Relaxed structures: amorphous Si24Ge16S44Se16

A learned potential made each cell by melting and quenching, and DFT then relaxed it at 0 K.

A cell of the glass, with its volume free (16 Ge, 44 S, 16 Se and 24 Si atoms), relaxed in r2SCAN+rVV10:
100
Lattice="14.1174 0 0 0 14.1174 0 0 0 14.1174" pbc="T T T"
S 13.215 13.915 0.182
S 7.378 8.35 0.303
S 11.362 10.977 0.291
S 0.783 10.508 0.792
Ge 4.05 0.301 0.927
Si 11.403 13.065 0.899
Se 8.717 4.349 1.367
Se 12.435 7.849 1.377
Ge 2.546 2.231 1.475
Si 12.891 10.159 1.497
Se 6.325 0.552 1.775
Ge 9.513 1.143 1.836
Ge 11.063 3.264 1.785
Si 0.453 7.01 1.756
S 8.08 11.12 1.897
Ge 3.123 12.323 2.009
S 0.326 4.97 2.224
Si 7.919 9.036 2.251
Ge 0.255 1.589 2.498
S 5.624 5.055 2.658
S 10.901 13.476 2.832
S 9.667 8.061 2.954
Ge 4.117 3.427 3.133
Se 1.064 13.319 3.065
Si 7.585 4.383 3.294
Se 12.736 10.687 3.661
Ge 5.699 1.634 3.768
Se 1.099 7.928 3.76
S 6.609 8.528 3.856
Ge 12.454 8.273 4
Se 4.437 12.046 4.261
Ge 0.93 5.479 4.359
S 7.569 2.59 4.519
S 0.796 2.607 4.62
Si 8.389 7.6 4.602
S 11.378 2.222 4.835
S 8.357 5.544 5.01
Ge 3.099 4.571 5.156
S 8.794 11.89 5.228
Ge 2.014 12.345 5.251
Ge 4.899 14.066 5.458
Si 13.14 3.092 5.662
Se 13.149 5.375 5.807
Se 4.675 6.117 6.122
Se 2.714 0.465 6.356
S 9.203 8.458 6.406
S 11.963 13.063 6.381
Si 11.497 1.03 6.616
Si 8.364 10.415 6.705
Si 9.9 12.767 6.854
S 6.296 9.988 7.039
S 2.411 3.813 7.197
Se 9.425 0.781 7.528
Se 6.235 13.714 7.454
S 13.034 2.141 7.587
S 3.342 11.386 7.83
Si 4.182 4.757 7.889
Si 5.428 11.681 7.991
S 5.555 3.127 8.241
S 10.89 5.146 8.217
S 9.418 11.294 8.345
S 7.527 5.988 8.485
Ge 2.861 13.533 8.746
S 11.985 8.52 8.897
S 0.556 13.393 9.043
S 1.276 8.811 9.06
Si 6.737 4.301 9.54
Si 9.22 5.248 9.52
S 4.621 8.049 9.487
Si 11.579 6.551 9.644
Si 4.255 5.973 9.936
Si 13.681 8.158 10.117
S 8.507 3.366 10.233
Se 5.578 11.255 10.305
S 0.974 2.652 10.45
S 13.473 6.064 10.459
Si 2.758 8.191 10.458
Si 0.267 0.631 10.653
S 12.282 0.507 10.996
S 9.976 6.522 11.04
S 2.465 6.167 11.075
Ge 3.382 12.567 11.107
S 5.671 5.074 11.22
S 4.263 2.084 11.58
Se 13.287 9.363 12.025
Si 6.831 12.163 12.038
S 6.907 0.12 12.131
Si 2.23 2.163 12.122
Se 2.985 9.608 12.263
S 1.492 0.121 12.377
S 8.614 11.059 12.392
Ge 4.635 0.109 12.603
Si 11.927 1.041 13.09
Si 1.017 9.106 13.313
Se 11.802 3.221 13.458
S 5.613 11.353 13.614
S 10.05 0.039 13.689
S 1.876 3.453 13.75
S 1.561 7.172 14.099
Si 7.47 10.443 14.097

A cell of the glass, with its volume free (16 Ge, 44 S, 16 Se and 24 Si atoms), relaxed in r2SCAN+rVV10:
100
Lattice="13.8809 0 0 0 13.8809 0 0 0 13.8809" pbc="T T T"
S 10.253 7.851 0.003
S 2.646 1.498 0.086
S 11.61 13.377 0.231
S 5.106 5.45 0.257
S 9.389 2.147 0.638
Si 5.942 7.383 0.642
S 0.961 12.227 0.59
S 4.339 12.532 0.941
Si 13.036 2.897 1.096
Se 4.382 8.867 1.22
Si 2.549 13.584 1.268
Se 8.242 10.577 1.542
Si 8.984 8.398 1.635
Si 10.916 2.506 2.069
S 7.474 6.982 2.097
S 6.36 1.875 2.349
Se 0.42 3.759 2.805
S 10.699 4.487 2.931
Ge 5.155 12.123 3.067
S 2.236 0.454 3.216
Ge 7.179 13.678 3.222
Se 2.146 7.421 3.389
S 10.234 8.52 3.359
Ge 5.651 9.631 3.392
S 11.141 11.69 3.443
Si 9.364 10.469 3.547
S 1.366 10.988 3.698
S 10.134 1.402 3.779
Si 12.532 4.504 4.063
Si 6.101 2.644 4.244
Ge 3.005 12.44 4.287
S 4.263 3.735 4.429
Si 10.929 13.478 4.541
S 12.664 6.54 4.646
Si 2.236 9.324 4.678
Se 13.232 13.681 4.921
S 7.367 4.151 5.14
Si 0.851 6.897 5.168
S 4.106 9.895 5.399
Se 8.076 10.682 5.4
Se 6.596 0.746 5.537
Si 5.454 4.955 5.714
S 5.606 7.033 5.848
Se 12.264 3.409 6.114
S 1.524 5.185 6.223
Ge 8.905 1.707 6.27
S 0.904 8.703 6.27
S 9.809 13.372 6.269
Si 13.511 1.548 6.44
Ge 8.819 8.607 6.563
Se 1.881 1.711 6.665
Ge 2.495 13.183 6.676
Ge 12.633 12.38 7.235
S 4.81 4.55 7.753
S 0.959 12.011 7.925
Ge 2.779 5.896 7.964
Ge 4.774 1.644 8.137
Ge 6.428 6.474 8.124
S 10.739 9.304 8.177
Ge 5.751 11.415 8.285
Se 12.553 0.808 8.403
S 4 13.169 8.364
S 7.489 9.102 8.573
Ge 4.308 7.684 8.983
Se 3.691 9.966 9.001
Se 7.109 1.748 9.13
S 9.374 12.964 9.171
Ge 11.155 11.479 9.448
S 0.419 7.595 9.467
S 1.91 4.514 9.552
Ge 0.865 0.079 9.723
Si 9.288 8.902 9.675
S 12.228 4.75 10.125
S 3.958 1.989 10.329
Si 0.303 5.65 10.365
S 9.585 6.985 10.556
S 6.244 11.914 10.595
Si 5.846 2.745 10.744
S 6.012 4.912 10.735
Si 8.284 12.282 10.813
S 3.635 7.344 11.204
S 13.388 12.682 11.224
S 10.825 1.853 11.301
Si 1.502 7.86 11.314
Se 9.647 10.418 11.41
Se 0.558 2.56 11.498
Si 12.316 3.342 11.73
Ge 3.835 9.779 11.737
S 1.495 9.746 12.13
S 0.657 6.243 12.398
Si 8.774 7.052 12.549
Se 6.874 8.294 12.592
Se 8.286 13.55 12.714
S 6.306 2.483 12.823
Si 6.505 4.588 12.772
Si 10.246 0.801 13.089
S 8.562 5.033 13.154
Si 13.59 13.395 13.213
Si 0.584 1.611 13.561
S 12.141 4.339 13.612

A cell of the glass, with its volume free (16 Ge, 44 S, 16 Se and 24 Si atoms), relaxed in r2SCAN+rVV10:
100
Lattice="14.0265 0 0 0 14.0265 0 0 0 14.0265" pbc="T T T"
S 1.252 7.89 0.017
Ge 8.386 2.783 0.076
S 1.936 12.538 0.299
Si 3.727 13.739 0.354
S 12.125 10.181 0.513
Si 1.875 2.322 0.631
Ge 5.94 9.114 0.56
Se 4.502 6.957 0.873
Si 3.362 11.082 0.943
S 2.231 4.382 1
S 10.969 0.906 1.417
S 4.998 12.37 1.392
Ge 12.95 13.407 1.369
S 3.57 1.468 1.546
S 14.022 1.777 1.55
S 12.958 5.479 1.631
Si 2.493 7.83 1.73
Si 9.629 13.3 1.732
S 6.947 3.335 1.818
S 9.292 8.787 2.022
S 7.691 14.001 2.204
Si 11.028 10.025 2.324
Si 0.782 5.042 2.478
Se 2.751 9.865 2.742
Si 7.633 1.92 3.194
Se 10.63 12.037 3.346
S 1.777 6.725 3.39
S 12.614 9.146 3.427
Si 0.329 1.846 3.702
Si 8.535 8.362 3.986
S 9.435 2.389 4.258
S 0.675 3.855 4.253
S 8.355 6.255 4.258
S 6.507 8.882 4.405
Se 12.52 0.766 4.499
S 1.856 0.675 4.571
Se 6.222 1.68 4.957
Si 11.72 8.494 5.244
S 11.776 6.384 5.324
S 4.932 5.772 5.412
Si 6.67 6.963 5.389
S 0.21 11.719 5.4
Se 9.689 9.417 5.652
Si 0.207 13.831 5.674
Si 8.338 1.414 5.804
Se 8.937 13.258 6.128
S 2.542 9.312 6.604
S 3.398 12.562 6.653
Si 1.762 11.296 6.836
S 12.944 8.981 6.933
S 12.203 3.217 6.951
S 0.694 5.749 7.096
Si 12.915 6.873 7.073
Ge 4.673 10.62 7.187
Si 5.37 5.718 7.544
S 7.064 7.025 7.496
S 0.143 0.217 7.727
S 8.589 2.121 7.799
Ge 1.99 2.439 8.088
Si 8.374 0.034 8.187
Si 13.292 4.527 8.164
S 5.66 3.771 8.303
Ge 12.398 1.585 8.624
S 3.78 6.395 8.774
S 6.444 13.355 8.778
S 12.096 6.155 8.892
Ge 2.022 8.938 9.031
Se 0.802 11.237 8.969
Ge 3.579 4.128 9.225
S 7.83 10.156 9.182
S 2.956 0.923 9.634
Ge 3.961 10.529 9.645
Se 0.179 3.211 9.769
S 9.52 13.284 9.802
Si 7.716 12.142 10.018
Se 9.376 4.873 10.388
Ge 9.294 8.665 10.727
Ge 2.44 12.125 10.713
Ge 6.034 9.888 10.792
Se 10.916 10.52 11.211
Si 3.198 1.806 11.543
S 3.769 3.835 11.534
Se 6.148 6.341 11.534
Si 7.703 4.789 11.941
S 6.865 11.784 11.884
S 6.952 2.866 12.294
Si 10.62 5.01 12.294
Se 4.668 0.233 12.383
Ge 7.223 8.393 12.375
Se 11.801 6.876 12.52
S 1.37 1.644 12.719
Se 11.955 3.213 12.702
Ge 3.27 7.655 12.762
Se 12.561 13.276 12.848
Ge 10.427 1.199 13.051
Si 11.105 11.513 13.193
S 4.05 9.99 13.254
Ge 13.702 5.454 13.438
S 8.951 5.156 13.747
S 9.217 12.174 13.994

A cell of the glass, with its volume free (16 Ge, 44 S, 16 Se and 24 Si atoms), relaxed in r2SCAN+rVV10:
100
Lattice="13.8086 0 0 0 13.8086 0 0 0 13.8086" pbc="T T T"
Ge 0.115 12.273 0.052
Si 3.035 2.1 0.437
S 9.903 5.289 0.364
Ge 12.065 8.263 0.416
Si 5.011 8.471 0.552
Se 13.075 4.111 0.71
Ge 1.946 9.199 0.918
S 12.377 0.21 0.984
S 6.338 2.517 0.999
S 2.846 4.123 1.197
Si 11.732 5.935 1.239
Si 10.375 13.219 1.427
S 6.413 9.632 1.554
Ge 12.762 10.34 1.582
S 6.336 12.867 1.558
S 3.437 7.527 1.785
S 3.427 0.762 2.015
S 10.451 11.176 2.114
Si 5.59 0.907 2.181
Si 0.962 3.988 2.215
Se 2.835 11.187 2.218
Si 9.334 5.435 2.444
S 7.893 6.944 2.678
Ge 6.675 3.554 2.997
S 9.532 0.308 3.104
Ge 5.512 11.213 3.066
S 8.906 3.566 3.294
S 11.196 6.077 3.279
S 0.886 2.167 3.441
Ge 6.071 5.936 3.57
Se 13.671 9.506 3.669
S 0.486 5.302 3.857
Ge 4.284 7.733 4.056
Si 1.612 10.89 4.118
Si 9.917 12.226 4.083
Se 6.044 1.644 4.318
S 3.73 4.343 4.85
S 11.736 2.548 4.923
Se 8.069 11.293 4.885
S 1.176 12.843 4.909
Si 13.7 3.398 4.955
S 10.519 8.6 5.281
Ge 2.752 2.139 5.379
Ge 2.384 6.27 5.471
Se 11.548 12.185 5.538
S 6.915 5.454 5.675
Se 2.583 10.005 6.009
S 9.033 0.995 6.501
Si 5.094 4.852 6.459
Ge 9.832 10.547 6.603
Si 1.919 12.062 6.748
Si 10.661 2.352 6.813
Se 1.007 3.24 6.85
S 12.425 6.001 6.943
Si 11.319 7.846 7.008
S 9.508 4.083 7.203
S 4.244 6.486 7.595
S 3.514 13.204 7.582
S 12.577 9.419 7.859
S 5.152 3.345 7.968
Si 10.813 5.384 8.212
S 11.916 1.606 8.383
S 9.775 7.221 8.385
S 0.567 12.188 8.407
Si 8.63 0.425 8.538
Se 7.19 9.831 8.466
S 6.633 13.513 8.636
S 1.104 7.061 8.932
Si 4.752 5.078 9.197
S 9.667 12.503 9.208
Si 2.148 13.373 9.228
Si 13.47 8.456 9.518
Si 7.613 11.802 9.498
Se 1.681 1.73 9.733
Si 10.902 2.521 10.038
Se 8.687 2.071 10.129
S 11.36 4.6 10.125
Se 6.726 5.714 10.068
Se 3.137 4.753 10.715
Ge 3.896 9.119 10.712
Ge 7.955 9.132 10.721
Ge 2.433 7.05 10.807
S 11.954 7.531 10.772
S 0.474 9.719 11.087
S 2.89 12.745 11.142
Ge 5.99 7.713 11.223
Ge 10.436 9.654 11.208
Si 2.552 0.984 11.686
Se 7.182 11.299 11.655
Se 12.526 12.334 11.781
S 11.9 2.127 11.9
Si 13.432 8.109 12.275
S 4.294 1.894 12.529
S 1.118 6.666 12.647
Si 11.473 0.229 12.753
S 3.754 9.695 13.075
S 1.219 1.438 13.3
S 5.952 6.884 13.353
Se 9.896 8.802 13.429
S 9.463 13.684 13.382

A cell of the glass, with its volume free (16 Ge, 44 S, 16 Se and 24 Si atoms), relaxed in r2SCAN+rVV10:
100
Lattice="14.075 0 0 0 14.075 0 0 0 14.075" pbc="T T T"
S 1.217 11.322 0.001
S 12.202 4.203 0.209
S 4.016 2.641 0.337
Si 7.814 10.264 0.347
Si 13.889 5.511 0.505
Ge 6.134 5.685 0.459
Se 4.078 6.729 0.554
S 7.539 12.293 0.896
S 13.413 7.432 1.138
S 13.478 0.992 1.162
Ge 3.984 9.17 1.199
S 9.902 6.67 1.469
Si 13.233 3.062 1.663
S 0.888 4.281 1.909
Ge 7.709 6.888 2.037
Si 4.409 2.088 2.301
Se 7.17 9.211 2.253
S 10.394 13.889 2.611
Se 6.353 0.875 2.689
S 8.569 3.706 2.763
Si 12.275 0.774 2.899
S 2.665 1.026 2.96
S 4.587 12.001 2.964
S 2.845 8.887 3.31
S 4.965 3.85 3.446
S 12.129 2.826 3.468
Si 6.815 2.834 3.69
Ge 12.236 5.895 3.809
Si 3.426 13.439 4.046
Si 3.376 10.69 4.175
S 11.544 8.185 4.272
Se 7.59 6.647 4.503
S 1.827 12.151 4.573
Si 10.92 13.176 4.557
S 12.968 13.712 4.568
Si 8.626 4.566 4.708
S 7.274 11.886 4.754
S 10.545 11.11 4.941
S 13.866 6.19 5.456
S 2.237 3.566 5.586
S 7.469 3.105 5.726
Se 10.525 5.099 5.824
Ge 9.735 7.562 5.837
Se 4.538 0.116 5.916
Si 13.034 8.058 5.862
S 0.501 9.517 5.909
Si 8.954 12.015 6.036
S 3.935 6.711 6.11
Si 5.673 12.226 6.148
S 9.727 14.008 6.118
Se 4.434 10.313 6.23
S 13.149 2.724 6.896
Si 3.227 4.952 6.882
Si 1.056 3.228 7.335
Ge 5.752 6.464 7.693
Si 13.824 10.037 7.829
S 4.94 4.082 7.919
Se 12.034 8.574 7.885
Se 13.8 12.364 7.917
Se 8.604 11.143 8.137
S 10.236 2.424 8.19
Si 6.729 12.452 8.216
S 1.493 5.198 8.276
S 7.208 0.484 8.703
Se 2.082 1.859 8.771
Si 12.23 2.577 8.879
Ge 11.612 13.122 9.377
S 0.953 9.725 9.554
S 8.577 5.156 9.847
S 5.293 12.122 9.754
Ge 9.517 1.042 9.896
Se 4.647 7.022 9.898
Se 12.594 4.504 10.035
S 12.783 0.981 10.148
Ge 4.441 4.707 10.142
Si 0.272 11.703 10.12
Ge 2.09 3.85 10.177
Si 6.056 13.988 10.482
Ge 8.176 3.056 10.782
Se 1.915 13.049 10.946
Se 4.484 1.382 11.035
S 12.492 11.735 11.103
Ge 5.87 3.31 11.582
Ge 0.068 3.614 11.763
Si 9.143 5.561 11.82
S 3.247 9.775 11.905
S 7.439 13.628 12.047
S 10.876 6.792 12.126
Si 2.691 11.65 12.622
S 0.812 5.787 12.709
S 6.535 10.175 12.703
S 9.205 3.686 12.76
S 7.732 6.967 12.822
Ge 13.859 8.092 12.891
Si 6.28 12.222 13.232
S 4.292 12.885 13.523
Si 9.665 7.62 13.669
Ge 1.956 9.097 13.769
Se 9.967 9.859 13.765
Ge 6.299 3.138 14.045

A cell of the glass, with its volume free (16 Ge, 44 S, 16 Se and 24 Si atoms), relaxed in r2SCAN+rVV10:
100
Lattice="13.8961 0 0 0 13.8961 0 0 0 13.8961" pbc="T T T"
Si 4.906 2.986 0.119
Si 12.513 11.532 0.143
S 11.575 13.472 0.266
S 2.476 6.623 0.645
Ge 7.025 8.492 0.704
Ge 8.433 1.598 0.807
Se 4.165 0.959 0.871
Se 12.773 5.172 0.948
Si 4.623 6.303 0.971
S 9.076 7.234 1.211
Ge 1.27 4.56 1.408
Se 9.896 3.585 1.502
Ge 13.148 8.289 1.557
S 4.837 4.327 1.8
Ge 1.876 8.598 1.829
S 12.301 10.479 1.899
Ge 4.054 9.995 2.163
Se 5.341 7.768 2.584
S 7.188 2.094 3.008
S 7.17 12.547 3.014
S 10.216 0.201 3.279
Si 8.838 7.088 3.254
Si 8.687 3.676 3.372
Se 0.433 5.373 3.727
Si 8.191 0.304 3.833
S 7.634 5.441 3.957
Se 13.197 1.932 4.136
Ge 1.813 7.488 4.088
S 7.995 8.867 4.121
S 3.102 10.025 4.34
Se 10.904 7.187 4.414
Se 0.325 12.483 4.6
S 4.252 13.35 4.688
Si 11.083 1.432 4.803
S 3.48 6.174 4.999
Si 6.252 12.707 4.963
S 2.827 2.714 5.166
Si 2.011 4.684 5.247
Se 9.759 3.2 5.352
Si 9.628 8.88 5.471
S 10.681 10.673 5.624
Si 3.933 11.458 5.656
Si 13.474 0.361 5.791
S 7.658 0.166 5.874
Ge 0.752 8.452 6.127
S 5.976 10.999 6.163
Ge 0.775 10.956 6.403
S 11.458 0.303 6.556
Ge 10.624 6.215 6.896
S 0.855 4.503 7.039
Si 1.851 2.611 7.09
S 6.141 4.155 7.154
Ge 12.579 7.859 7.262
S 9.025 8.079 7.364
S 2.743 11.572 7.376
S 0.778 0.839 7.497
Si 11.626 10.046 7.526
Ge 5.369 1.835 7.562
S 2.339 7.952 7.632
S 13.161 11.448 8.021
Ge 4.055 5.075 8.279
S 8.957 11.6 8.789
Se 3.233 2.647 8.889
S 12.058 3.91 8.976
Si 6.71 3.984 9.228
Ge 9.989 9.549 9.282
S 13.225 7.64 9.445
S 6.706 1.901 9.494
Ge 10.074 2.654 9.498
Si 1.328 8.283 9.472
Se 8.753 4.878 9.739
S 5.103 9.381 9.65
S 5.331 5.197 10.216
S 1.613 10.26 10.254
S 6 12.684 10.538
Si 8.051 12.039 10.623
S 2.618 7.291 10.902
Si 3.38 9.288 10.91
Si 12.121 4.47 10.965
S 12.852 13.845 10.975
Si 5.755 10.67 11.204
S 2.427 0.071 11.538
S 0.189 4.911 11.622
Se 9.144 13.829 11.576
S 11.127 6.254 11.71
S 7.741 10.318 11.891
Se 10.806 2.858 12.023
Si 11.205 12.998 12.108
Se 11.36 10.74 12.179
S 3.404 3.381 12.54
Ge 8.982 4.723 12.456
Si 0.51 13.682 12.457
S 4.18 10.314 12.613
Si 12.98 6.263 12.898
Se 6.931 2.722 12.983
Si 2.623 1.473 13.141
Se 5.898 6.769 13.093
S 13.551 8.25 13.099
S 0.671 11.818 13.49
S 0.605 1.453 13.821
